Relaxed crystal structures

NaSbTeSe (R3m), relaxed in r2SCAN+rVV10:
{"group": "R3m", "cell": {"a": 4.236, "c": 21.691}, "sites": [["Na", "3a", 0, 0, 0], ["Sb", "3a", 0, 0, 0.4848], ["Se", "3a", 0, 0, 0.7438], ["Te", "3a", 0, 0, 0.2348]]}

PbGeTeSe (R3m), relaxed in r2SCAN+rVV10:
{"group": "R3m", "cell": {"a": 4.25, "c": 21.814}, "sites": [["Ge", "3a", 0, 0, 0], ["Pb", "3a", 0, 0, 0.5116], ["Te", "3a", 0, 0, 0.7345], ["Se", "3a", 0, 0, 0.2502]]}

PbGeTeSe (R3m), relaxed in r2SCAN+rVV10:
{"group": "R3m", "cell": {"a": 4.252, "c": 43.359}, "sites": [["Ge", "3a", 0, 0, 0], ["Te", "3a", 0, 0, 0.368], ["Ge", "3a", 0, 0, 0.7468], ["Te", "3a", 0, 0, 0.1144], ["Pb", "3a", 0, 0, 0.5026], ["Se", "3a", 0, 0, 0.8724], ["Pb", "3a", 0, 0, 0.2552], ["Se", "3a", 0, 0, 0.6252]]}

SnGeTeSe (Pmn21), relaxed in r2SCAN+rVV10:
{"group": "Pmn2_1", "cell": {"a": 4.114, "b": 11.696, "c": 4.637}, "sites": [["Sn", "2a", 0, 0.8715, 0.103], ["Se", "2a", 0, 0.102, 0.0023], ["Ge", "2a", 0, 0.3767, 0.4189], ["Te", "2a", 0, 0.6082, 0.5217]]}

KBiTeSe (R3m), relaxed in r2SCAN+rVV10:
{"group": "R3m", "cell": {"a": 4.394, "c": 23.742}, "sites": [["K", "3a", 0, 0, 0], ["Bi", "3a", 0, 0, 0.4873], ["Se", "3a", 0, 0, 0.7534], ["Te", "3a", 0, 0, 0.2307]]}

SnGeTeSe (R3m), relaxed in r2SCAN+rVV10:
{"group": "R3m", "cell": {"a": 4.195, "c": 43.318}, "sites": [["Ge", "3a", 0, 0, 0], ["Te", "3a", 0, 0, 0.3675], ["Ge", "3a", 0, 0, 0.749], ["Te", "3a", 0, 0, 0.1164], ["Sn", "3a", 0, 0, 0.5034], ["Se", "3a", 0, 0, 0.8706], ["Sn", "3a", 0, 0, 0.2543], ["Se", "3a", 0, 0, 0.6214]]}

YInTeSe (R3m), relaxed in r2SCAN:
{"group": "R3m", "cell": {"a": 4.278, "c": 23.78}, "sites": [["In", "3a", 0, 0, 0], ["Y", "3a", 0, 0, 0.4943], ["Se", "3a", 0, 0, 0.7659], ["Te", "3a", 0, 0, 0.2403]]}

PbSnTeSe (P4/nmm), relaxed in r2SCAN+rVV10:
{"group": "P4/nmm", "origin": 2, "cell": {"a": 4.417, "c": 12.484}, "sites": [["Pb", "2c", 0.25, 0.25, 0.1207], ["Sn", "2c", 0.25, 0.25, 0.6356], ["Te", "2c", 0.25, 0.25, 0.3758], ["Se", "2c", 0.25, 0.25, 0.8709]]}

SnGeTeSe (P21/m), relaxed in r2SCAN+rVV10:
{"group": "P2_1/m", "cell": {"a": 12.132, "b": 4.17, "c": 4.413, "beta": 99.94}, "sites": [["Sn", "2e", 0.1189, 0.25, 0.1592], ["Se", "2e", 0.8607, 0.25, 0.4132], ["Ge", "2e", 0.6461, 0.25, 0.2636], ["Te", "2e", 0.3663, 0.25, 0.1748]]}

NaBiTeSe (R3m), relaxed in r2SCAN:
{"group": "R3m", "cell": {"a": 4.334, "c": 21.953}, "sites": [["Na", "3a", 0, 0, 0], ["Bi", "3a", 0, 0, 0.4848], ["Se", "3a", 0, 0, 0.7425], ["Te", "3a", 0, 0, 0.2359]]}

NaBiTeSe (R3m), relaxed in r2SCAN+rVV10:
{"group": "R3m", "cell": {"a": 4.312, "c": 21.742}, "sites": [["Na", "3a", 0, 0, 0], ["Bi", "3a", 0, 0, 0.485], ["Se", "3a", 0, 0, 0.742], ["Te", "3a", 0, 0, 0.2371]]}

NaBiTeSe (F-43m), relaxed in r2SCAN+rVV10:
{"group": "F-43m", "cell": {"a": 12.291}, "sites": [["Na", "16e", 0.1371, 0.1371, 0.1371], ["Se", "16e", 0.38, 0.38, 0.38], ["Bi", "16e", 0.6227, 0.6227, 0.6227], ["Te", "16e", 0.8765, 0.8765, 0.8765]]}

NaBiTeSe (R-3m), relaxed in r2SCAN+rVV10:
{"group": "R-3m", "cell": {"a": 4.32, "c": 43.343}, "sites": [["Na", "3a", 0, 0, 0], ["Na", "3b", 0, 0, 0.5], ["Se", "6c", 0, 0, 0.3734], ["Bi", "6c", 0, 0, 0.7441], ["Te", "6c", 0, 0, 0.1207]]}
